Relaxed structures: Fm-3m RbF(100) on P-62m SrP(10-10)

6 cells of RbF(100) on 2 of SrP(10-10), with [011] along [1-210]; the film is strained by +1.9% and +1.7% in the plane and −0.5% along its normal. The learned potential PET-MAD placed the film on the substrate, for up to three pairs of terminations. DFT then relaxed up to 6 Å on each side of the interface, with the rest of the substrate held and the rest of the film rigid, and the same atoms of each slab alone.

The interface (42 F, 48 P, 42 Rb and 48 Sr atoms), relaxed in r2SCAN+rVV10:
180
Lattice="0 8.0547 0 -12.0537 0 0 0 0 60.48" pbc="T T F"
Sr -9.039 5.834 7.4
Sr -3.013 5.834 7.4
P -10.937 8.027 7.592
P -7.145 8.034 7.591
P -4.91 8.027 7.592
P -1.118 8.034 7.591
Sr -6.026 2.644 7.687
Sr 0.001 2.644 7.687
P -10.174 4.026 9.716
P -7.906 4.023 9.715
P -4.148 4.026 9.716
P -1.88 4.023 9.715
Sr -9.04 1.116 9.792
Sr -3.014 1.116 9.792
Sr -6.029 6.464 9.87
Sr -0.002 6.464 9.87
Sr -6.027 2.801 11.934
Sr 0 2.801 11.934
P -10.9 0 12.135
P -7.181 0 12.135
P -4.873 0 12.135
P -1.154 0 12.135
Sr -9.04 5.479 12.324
Sr -3.013 5.479 12.324
Sr -9.04 1.452 14.27
Sr -3.013 1.452 14.27
P -10.9 4.027 14.46
P -7.181 4.027 14.46
P -4.873 4.027 14.46
P -1.154 4.027 14.46
Sr -6.027 6.828 14.66
Sr 0 6.828 14.66
P -10.162 0 16.785
P -7.919 0 16.785
P -4.135 0 16.785
P -1.892 0 16.785
Sr -6.027 2.453 16.785
Sr 0 2.453 16.785
Sr -9.04 5.151 16.785
Sr -3.013 5.151 16.785
Sr -6.027 6.828 18.91
Sr 0 6.828 18.91
P -10.9 4.027 19.11
P -7.181 4.027 19.11
P -4.873 4.027 19.11
P -1.154 4.027 19.11
Sr -9.04 1.452 19.3
Sr -3.013 1.452 19.3
Sr -9.04 5.479 21.246
Sr -3.013 5.479 21.246
P -10.9 0 21.435
P -7.181 0 21.435
P -4.873 0 21.435
P -1.154 0 21.435
Sr -6.027 2.801 21.636
Sr 0 2.801 21.636
Sr -9.04 1.123 23.761
Sr -3.013 1.123 23.761
P -10.162 4.027 23.761
P -7.919 4.027 23.761
P -4.135 4.027 23.761
P -1.892 4.027 23.761
Sr -6.027 6.481 23.761
Sr 0 6.481 23.761
Sr -6.027 2.801 25.885
Sr 0 2.801 25.885
P -10.9 0 26.086
P -7.181 0 26.086
P -4.873 0 26.086
P -1.154 0 26.086
Sr -9.04 5.479 26.276
Sr -3.013 5.479 26.276
Sr -9.04 1.452 28.221
Sr -3.013 1.452 28.221
P -10.9 4.027 28.411
P -7.181 4.027 28.411
P -4.873 4.027 28.411
P -1.154 4.027 28.411
Sr -6.002 6.818 28.617
Sr -0.026 6.818 28.617
Sr -12.048 2.459 30.719
Sr -6.035 2.459 30.72
P -10.161 8.012 30.659
P -7.922 8.012 30.659
Sr -9.041 5.065 30.755
Sr -3.015 5.208 30.807
P -4.146 0.047 30.875
P -1.885 0.047 30.874
Sr -11.842 6.758 32.807
Sr -6.245 6.757 32.809
P -4.929 4.107 32.936
P -1.1 4.104 32.938
Sr -9.043 1.423 33.126
P -10.89 3.935 33.101
P -7.191 3.932 33.108
Sr -3.017 1.84 33.22
F -10.799 0.165 34.424
F -7.297 0.159 34.426
F -3.023 1.588 35.697
Rb -9.052 4.303 35.874
Rb -4.999 4.017 36.123
Rb -1.065 4.019 36.127
Rb -5.032 7.744 36.248
Rb -1.023 7.738 36.244
Rb -9.053 7.59 36.366
F -11.166 5.901 36.641
F -6.941 5.903 36.644
F -3.03 5.957 36.602
Rb -3.026 1.765 39.068
F -9.054 3.711 39.148
F -5.033 3.699 39.145
F -1.021 3.7 39.145
F -5.058 7.888 39.114
F -0.995 7.887 39.111
Rb -11.057 1.786 39.213
Rb -7.051 1.786 39.214
Rb -11.072 5.755 39.219
Rb -7.035 5.754 39.22
Rb -3.027 5.781 39.197
F -9.054 7.882 39.164
F -11.063 1.763 41.943
F -7.045 1.763 41.943
F -3.027 1.763 41.943
Rb -9.054 3.776 41.943
Rb -5.036 3.776 41.943
Rb -1.018 3.776 41.943
F -11.063 5.79 41.943
F -7.045 5.79 41.943
F -3.027 5.79 41.943
Rb -9.054 7.804 41.943
Rb -5.036 7.804 41.943
Rb -1.018 7.804 41.943
Rb -11.063 1.763 44.724
Rb -7.045 1.763 44.724
Rb -3.027 1.763 44.724
F -9.054 3.776 44.724
F -5.036 3.776 44.724
F -1.018 3.776 44.724
Rb -11.063 5.79 44.724
Rb -7.045 5.79 44.724
Rb -3.027 5.79 44.724
F -9.054 7.804 44.724
F -5.036 7.804 44.724
F -1.018 7.804 44.724
F -11.063 1.763 47.504
F -7.045 1.763 47.504
F -3.027 1.763 47.504
Rb -9.054 3.776 47.504
Rb -5.036 3.776 47.504
Rb -1.018 3.776 47.504
F -11.063 5.79 47.504
F -7.045 5.79 47.504
F -3.027 5.79 47.504
Rb -9.054 7.804 47.504
Rb -5.036 7.804 47.504
Rb -1.018 7.804 47.504
Rb -11.053 1.772 50.284
Rb -7.035 1.772 50.284
Rb -3.017 1.772 50.284
F -9.056 3.78 50.313
F -5.038 3.78 50.313
F -1.02 3.78 50.313
Rb -11.053 5.799 50.284
Rb -7.035 5.799 50.284
Rb -3.017 5.799 50.284
F -9.056 7.807 50.313
F -5.038 7.807 50.313
F -1.02 7.807 50.313
F -11.063 1.762 53.02
F -7.045 1.762 53.02
F -3.027 1.762 53.02
F -11.063 5.79 53.02
F -7.045 5.79 53.02
F -3.027 5.79 53.02
Rb -9.054 3.777 53.069
Rb -5.036 3.777 53.069
Rb -1.018 3.777 53.069
Rb -9.054 7.805 53.069
Rb -5.036 7.805 53.069
Rb -1.018 7.805 53.069

The strained slab of Fm-3m RbF(100) alone (42 F and 42 Rb atoms), relaxed in r2SCAN+rVV10:
84
Lattice="0 8.0547 0 -12.0537 0 0 0 0 30.24" pbc="T T F"
F -11.061 1.713 6.823
F -7.043 1.713 6.823
F -3.025 1.713 6.823
Rb -9.052 3.727 6.773
Rb -5.034 3.727 6.773
Rb -1.016 3.727 6.773
F -11.061 5.741 6.823
F -7.043 5.741 6.823
F -3.025 5.741 6.823
Rb -9.052 7.754 6.773
Rb -5.034 7.754 6.773
Rb -1.016 7.754 6.773
F -9.052 3.728 9.535
F -5.034 3.728 9.535
F -1.016 3.728 9.535
F -9.052 7.755 9.535
F -5.034 7.755 9.535
F -1.016 7.755 9.535
Rb -11.06 1.713 9.565
Rb -7.042 1.713 9.565
Rb -3.025 1.713 9.565
Rb -11.06 5.74 9.565
Rb -7.042 5.74 9.565
Rb -3.025 5.74 9.565
F -11.06 1.712 12.341
F -7.042 1.712 12.341
F -3.024 1.712 12.341
Rb -9.051 3.725 12.341
Rb -5.033 3.725 12.341
Rb -1.015 3.725 12.341
F -11.06 5.739 12.341
F -7.042 5.739 12.341
F -3.024 5.739 12.341
Rb -9.051 7.753 12.341
Rb -5.033 7.753 12.341
Rb -1.015 7.753 12.341
Rb -11.06 1.712 15.122
Rb -7.042 1.712 15.122
Rb -3.024 1.712 15.122
F -9.051 3.725 15.122
F -5.033 3.725 15.122
F -1.015 3.725 15.122
Rb -11.06 5.739 15.122
Rb -7.042 5.739 15.122
Rb -3.024 5.739 15.122
F -9.051 7.753 15.122
F -5.033 7.753 15.122
F -1.015 7.753 15.122
F -11.06 1.712 17.902
F -7.042 1.712 17.902
F -3.024 1.712 17.902
Rb -9.051 3.725 17.902
Rb -5.033 3.725 17.902
Rb -1.015 3.725 17.902
F -11.06 5.739 17.902
F -7.042 5.739 17.902
F -3.024 5.739 17.902
Rb -9.051 7.753 17.902
Rb -5.033 7.753 17.902
Rb -1.015 7.753 17.902
Rb -11.05 1.721 20.682
Rb -7.032 1.721 20.682
Rb -3.014 1.721 20.682
F -9.053 3.729 20.711
F -5.035 3.729 20.711
F -1.017 3.729 20.711
Rb -11.05 5.748 20.682
Rb -7.032 5.748 20.682
Rb -3.014 5.748 20.682
F -9.053 7.756 20.711
F -5.035 7.756 20.711
F -1.017 7.756 20.711
F -11.06 1.711 23.418
F -7.042 1.711 23.418
F -3.024 1.711 23.418
F -11.06 5.738 23.418
F -7.042 5.738 23.418
F -3.024 5.738 23.418
Rb -9.051 3.726 23.467
Rb -5.033 3.726 23.467
Rb -1.015 3.726 23.467
Rb -9.051 7.754 23.467
Rb -5.033 7.754 23.467
Rb -1.015 7.754 23.467
